Relaxed surfaces of CNHf4 (Imma)

Miller indices refer to the conventional cell with roughly a = 6.5 Å, b = 6.5 Å, c = 9.1 Å. A slab's termination, or an adsorbate's site, needn't be the most stable one. Unless it was free, the lattice is the bulk crystal's, which may come from another functional.

A (301) slab (10 C, 40 Hf and 10 N atoms), relaxed in r2SCAN with the first 26 atoms held:
60
Lattice="6.4766 0 0 -3.2383 14.0328 0 0 0 27.0151" pbc="T T F"
Hf 0.06 2.982 11.656
Hf 3.179 2.982 11.656
Hf -1.619 9.954 11.701
Hf 1.619 10.009 11.688
N -1.619 7.759 12.186
Hf 1.619 5.509 12.683
Hf 4.857 5.563 12.67
Hf 0.06 12.535 12.715
Hf 3.179 12.535 12.715
N 1.619 3.329 13.233
C 0 10.345 13.233
C 3.238 10.345 13.233
Hf 1.619 1.149 13.782
Hf 4.857 1.094 13.795
Hf -0.06 8.155 13.75
Hf 3.298 8.155 13.75
N 1.619 12.931 14.28
Hf 0.06 3.675 14.809
Hf 3.179 3.675 14.809
Hf -1.619 10.681 14.777
Hf 1.619 10.736 14.764
C 0 1.485 15.327
C 3.238 1.485 15.327
N -1.619 8.501 15.327
Hf 0.06 13.327 15.845
Hf 3.179 13.327 15.845
Hf 1.619 13.697 7.62
Hf -1.619 13.794 7.626
N 1.619 11.732 8.146
Hf 0.076 2.174 8.562
Hf 3.162 2.174 8.562
C 0.005 14 9.089
C 3.233 14 9.089
Hf 0.09 11.817 9.508
Hf 3.148 11.817 9.508
Hf 1.619 4.766 9.634
Hf 4.857 4.898 9.6
N 1.619 2.598 10.123
Hf 1.619 0.373 10.616
Hf 4.857 0.387 10.641
Hf -0.086 7.354 10.609
Hf 3.325 7.354 10.609
C 0.001 5.17 11.137
C 3.238 5.17 11.137
N 1.619 12.138 11.093
Hf 1.619 6.319 15.818
Hf 4.857 6.316 15.849
N 1.619 4.055 16.392
Hf 1.619 1.876 16.818
Hf 4.857 1.741 16.901
Hf -0.079 8.856 16.907
Hf 3.318 8.856 16.907
N 1.619 13.757 17.111
C 0.007 6.642 17.397
C 3.232 6.642 17.397
Hf 0.087 4.492 17.955
Hf 3.151 4.492 17.955
Hf -1.619 7.081 18.801
Hf 1.619 6.994 18.855
N 1.619 4.99 19.225

A (012) slab (12 C, 48 Hf and 12 N atoms), relaxed in r2SCAN with the first 30 atoms held:
72
Lattice="6.4554 0 0 0 15.8327 0 0 0 26.1728" pbc="T T F"
C 3.228 2.618 11.224
Hf 0 6.639 11.211
Hf 3.228 6.61 11.169
C 0 10.534 11.224
Hf 0 14.429 11.238
Hf 3.228 14.458 11.279
Hf 1.58 9.193 12.132
Hf 4.875 9.193 12.132
Hf 1.647 1.309 12.178
Hf 4.808 1.309 12.178
N 1.614 13.168 12.155
N 4.842 13.168 12.155
Hf 0 11.877 13.031
Hf 0 3.892 13.141
Hf 3.228 3.863 13.1
C 0 7.885 13.086
Hf 3.228 11.906 13.073
C 3.228 15.801 13.086
N 1.614 2.602 14.017
N 4.842 2.602 14.017
Hf 1.58 6.576 14.04
Hf 4.875 6.576 14.04
Hf 1.647 14.46 13.995
Hf 4.808 14.46 13.995
Hf 0 1.341 14.935
Hf 3.228 1.311 14.893
C 0 5.235 14.949
C 3.228 13.152 14.949
Hf 0 9.13 14.962
Hf 3.228 9.16 15.004
Hf 3.228 3.987 7.674
Hf 0 4.045 7.767
C 0 15.552 7.834
N 1.646 2.646 8.429
N 4.809 2.646 8.429
Hf 1.694 6.622 8.446
Hf 4.762 6.622 8.446
Hf 1.54 14.349 8.461
Hf 4.915 14.349 8.461
Hf 0 1.363 9.123
Hf 3.228 1.427 9.314
C 0 13.049 9.337
C 3.228 5.291 9.412
Hf 3.228 9.109 9.38
Hf 0 9.171 9.433
Hf 1.624 3.964 10.328
Hf 4.831 3.964 10.328
N 1.6 7.899 10.299
N 4.855 7.899 10.299
Hf 1.578 11.86 10.343
Hf 4.878 11.86 10.343
Hf 1.563 3.869 15.86
Hf 4.893 3.869 15.86
N 1.607 7.858 15.919
N 4.848 7.858 15.919
Hf 1.618 11.821 15.857
Hf 4.837 11.821 15.857
Hf 0 6.569 16.745
Hf 3.228 6.618 16.85
C 3.228 10.468 16.815
C 0 2.681 16.875
Hf 3.228 14.376 16.873
Hf 0 14.483 16.85
Hf 1.533 1.268 17.57
Hf 4.923 1.268 17.57
Hf 1.668 9.125 17.767
Hf 4.788 9.125 17.767
N 1.653 13.137 17.795
N 4.802 13.137 17.795
Hf 0 11.935 18.441
C 3.228 7.917 18.48
Hf 3.228 11.825 18.5

A (012) slab (12 C, 48 Hf and 12 N atoms), relaxed in r2SCAN with the first 36 atoms held:
72
Lattice="6.4554 0 0 0 15.8327 0 0 0 27.0676" pbc="T T F"
Hf 0 1.404 11.198
Hf 3.228 1.375 11.156
C 0 5.299 11.211
Hf 0 9.194 11.224
C 3.228 13.215 11.211
Hf 3.228 9.223 11.266
Hf 1.58 3.958 12.119
Hf 4.875 3.958 12.119
N 1.614 7.932 12.142
N 4.842 7.932 12.142
Hf 1.647 11.906 12.165
Hf 4.808 11.906 12.165
Hf 0 6.642 13.018
C 0 2.649 13.073
Hf 3.228 6.671 13.06
C 3.228 10.566 13.073
Hf 0 14.49 13.128
Hf 3.228 14.461 13.086
Hf 1.58 1.341 14.027
Hf 4.875 1.341 14.027
Hf 1.647 9.225 13.981
Hf 4.808 9.225 13.981
N 1.614 13.199 14.004
N 4.842 13.199 14.004
C 0 0 14.935
Hf 0 3.895 14.949
C 3.228 7.916 14.935
Hf 0 11.938 14.922
Hf 3.228 11.909 14.88
Hf 3.228 3.924 14.99
Hf 1.58 14.492 15.843
Hf 4.875 14.492 15.843
N 1.614 2.634 15.866
N 4.842 2.634 15.866
Hf 1.647 6.608 15.889
Hf 4.808 6.608 15.889
Hf 0 14.493 7.736
Hf 3.228 14.528 7.689
Hf 1.695 1.349 8.436
Hf 4.76 1.349 8.436
N 1.619 13.107 8.389
N 4.837 13.107 8.389
C 3.228 0.04 9.405
Hf 0 3.932 9.424
Hf 3.228 3.876 9.383
Hf 0 12.032 9.405
Hf 3.228 12.028 9.389
C 0 7.902 9.574
N 1.602 2.661 10.284
N 4.853 2.661 10.284
Hf 1.554 6.677 10.264
Hf 4.902 6.677 10.264
Hf 1.616 14.533 10.298
Hf 4.839 14.533 10.298
Hf 0 1.342 16.724
Hf 3.228 1.398 16.836
C 3.228 5.263 16.808
Hf 3.228 9.189 16.798
Hf 0 9.261 16.76
C 0 13.275 16.852
Hf 1.527 11.833 17.631
Hf 4.929 11.833 17.631
Hf 1.668 3.912 17.744
Hf 4.787 3.912 17.744
N 1.621 7.904 17.669
N 4.834 7.904 17.669
C 3.228 2.704 18.455
Hf 3.228 6.645 18.593
Hf 0 6.734 18.621
C 0 10.642 18.72
Hf 1.536 9.207 19.4
Hf 4.919 9.207 19.4

A (321) slab (12 C, 48 Hf and 12 N atoms), relaxed in r2SCAN with the first 29 atoms held:
72
Lattice="6.4519 0 0 -3.1448 16.7753 0 0 0 25.1386" pbc="T T F"
Hf 3.232 2.504 10.545
Hf 1.615 10.841 10.54
Hf 0.021 2.533 10.605
Hf -1.527 10.854 10.555
N 0.042 9.311 11.017
Hf 0.064 16.09 11.429
Hf 1.612 7.769 11.478
Hf 4.922 7.782 11.494
Hf 3.305 16.118 11.489
C 0.028 6.208 11.896
N -1.544 14.595 11.896
C 1.682 14.595 11.896
Hf 1.586 4.633 12.299
Hf 4.897 4.646 12.314
Hf 0.059 13.072 12.303
Hf 3.3 13.101 12.363
N 0.014 3.104 12.775
Hf 1.584 1.561 13.237
Hf 0.036 9.882 13.188
Hf 3.277 9.911 13.248
Hf 4.894 1.575 13.252
C 0 0 13.655
N -1.572 8.388 13.655
C 1.654 8.388 13.655
Hf 0.03 6.864 14.062
Hf 3.271 6.893 14.122
Hf -1.587 15.201 14.057
Hf 1.724 15.214 14.072
N 3.293 13.671 14.534
N 3.221 4.678 7.66
Hf 1.712 3.384 8.036
Hf 4.751 3.386 8.001
Hf 3.271 11.624 8.052
Hf 0.055 11.691 8.053
C 3.23 1.789 8.295
C -1.55 10.178 8.268
N 1.641 10.181 8.297
Hf 1.689 0.318 8.935
Hf 4.749 0.308 8.937
Hf 0.056 8.772 8.902
Hf 3.268 8.801 8.976
N 0.078 15.519 9.197
Hf 3.239 5.539 9.547
Hf -1.469 14.033 9.707
Hf 1.615 14.018 9.69
Hf 0.014 5.564 9.764
N 1.626 4.094 10.086
C 4.849 4.082 10.097
C 0.059 12.452 10.116
Hf 3.243 3.742 14.942
Hf 0.007 3.667 14.952
Hf -1.548 12.128 14.985
Hf 1.693 12.132 14.972
N 4.857 2.146 15.399
C 1.627 2.154 15.399
C 3.282 10.545 15.425
Hf 0.01 0.657 15.801
Hf -1.647 8.959 15.842
Hf 3.238 0.693 15.904
Hf 1.723 8.977 15.859
N 3.26 7.473 16.349
Hf 1.736 5.9 16.609
Hf 4.794 5.88 16.601
Hf 0.069 14.223 16.601
Hf 3.283 14.227 16.637
N 1.694 12.819 17.23
C 3.244 4.422 17.255
C -1.56 12.823 17.271
Hf 4.763 2.834 17.439
Hf 1.728 2.818 17.475
Hf 3.279 11.307 17.48
Hf 0.07 11.369 17.49
